Relaxed crystal structures

LiRaH3 (Pm-3m), relaxed in r2SCAN:
{"group": "Pm-3m", "cell": {"a": 4.114}, "sites": [["Ra", "1a", 0, 0, 0], ["Li", "1b", 0.5, 0.5, 0.5], ["H", "3c", 0, 0.5, 0.5]]}
